Relaxed surfaces of TlNaBi2Ti2O8 (P21)

Miller indices refer to the conventional cell with roughly a = 13.7 Å, b = 5.3 Å, c = 5.4 Å, beta = 89.0°. A slab's termination, or an adsorbate's site, needn't be the most stable one. Unless it was free, the lattice is the bulk crystal's, which may come from another functional.

A (100) slab (4 Bi, 2 Na, 16 O, 4 Ti and 2 Tl atoms), relaxed in r2SCAN+rVV10:
28
Lattice="5.4156 0 0 0 5.3533 0 0 0 26.2965" pbc="T T F"
Tl 4.898 0.023 7.224
Na 2.097 2.725 7.913
O 4.898 2.881 7.879
O 2.16 5.126 7.879
Ti 4.838 2.715 9.598
Ti 2.134 5.314 9.596
O 0.403 1.037 9.802
O 3.104 1.631 9.81
O 0.904 3.815 10.132
O 3.595 4.18 10.147
Bi 5.15 0.086 11.697
Bi 2.444 2.585 11.711
O 1.887 0.427 12.036
O 4.598 2.232 12.041
O 2.795 3.104 14.26
O 0.083 4.908 14.255
Bi 4.947 2.762 14.6
Bi 2.238 5.262 14.585
O 1.086 1.503 16.149
O 3.777 1.139 16.164
O 4.279 3.714 16.494
O 1.577 4.307 16.487
Ti 5.26 0.038 16.698
Ti 2.548 2.638 16.701
Na 2.584 0.048 18.384
O 5.199 0.204 18.418
O 2.522 2.449 18.418
Tl 5.2 2.7 19.073

A (100) slab (8 Bi, 4 Na, 32 O, 8 Ti and 4 Tl atoms), relaxed in r2SCAN+rVV10 with the first 30 atoms held:
56
Lattice="5.4156 0 0 0 5.3533 0 0 0 39.9106" pbc="T T F"
O 1.925 0.414 12.158
O 2.757 3.09 14.138
O 0.053 4.939 14.273
Bi 4.899 2.762 14.591
Bi 2.223 5.237 14.588
O 3.768 1.217 16.156
O 1.071 1.494 16.167
O 4.147 3.775 16.412
O 1.493 4.25 16.493
Ti 5.201 0.042 16.644
Ti 2.49 2.626 16.76
O 5.221 0.159 18.369
O 2.513 2.44 18.5
Na 2.186 5.351 18.671
Tl 5.12 2.747 18.887
Tl 4.61 0.07 21.024
Na 2.128 2.674 21.239
O 1.801 5.116 21.411
O 4.509 2.836 21.542
Ti 1.824 5.302 23.151
Ti 4.53 2.719 23.266
O 2.822 1.573 23.418
O 0.167 1.098 23.499
O 3.243 4.17 23.744
O 0.547 3.894 23.755
Bi 4.832 0.086 25.32
Bi 2.092 2.561 25.322
O 4.261 2.262 25.638
O 1.558 0.414 25.772
O 2.39 3.09 27.752
Tl 4.931 5.349 7.227
Na 2.129 2.695 7.932
O 4.951 2.856 7.892
O 2.19 5.109 7.867
Ti 4.878 2.71 9.614
Ti 2.182 5.299 9.583
O 3.179 1.587 9.818
O 0.497 1.068 9.857
O 0.927 3.846 10.137
O 3.627 4.163 10.147
Bi 5.192 0.084 11.708
Bi 2.468 2.565 11.732
O 4.628 2.235 12.057
O 5.102 4.911 27.854
Bi 4.539 2.76 28.202
Bi 1.846 5.242 28.179
O 3.388 1.169 29.774
O 0.688 1.486 29.764
O 3.818 3.744 30.053
O 1.136 4.264 30.092
Ti 4.852 0.033 30.296
Ti 2.133 2.622 30.327
Na 2.185 0.019 31.978
O 4.78 0.179 32.019
O 2.124 2.433 32.043
Tl 4.799 2.673 32.684
